Relaxed crystal structures

MgCd3S4 (Pmn21), relaxed in r2SCAN:
{"group": "Pmn2_1", "cell": {"a": 8.258, "b": 7.146, "c": 6.703}, "sites": [["Mg", "2a", 0, 0.8325, 0.5], ["Cd", "2a", 0, 0.1646, 0], ["Cd", "4b", 0.2495, 0.3328, 0.5007], ["S", "2a", 0, 0.8311, 0.8658], ["S", "2a", 0, 0.1566, 0.3809], ["S", "4b", 0.2563, 0.3292, 0.8815]]}
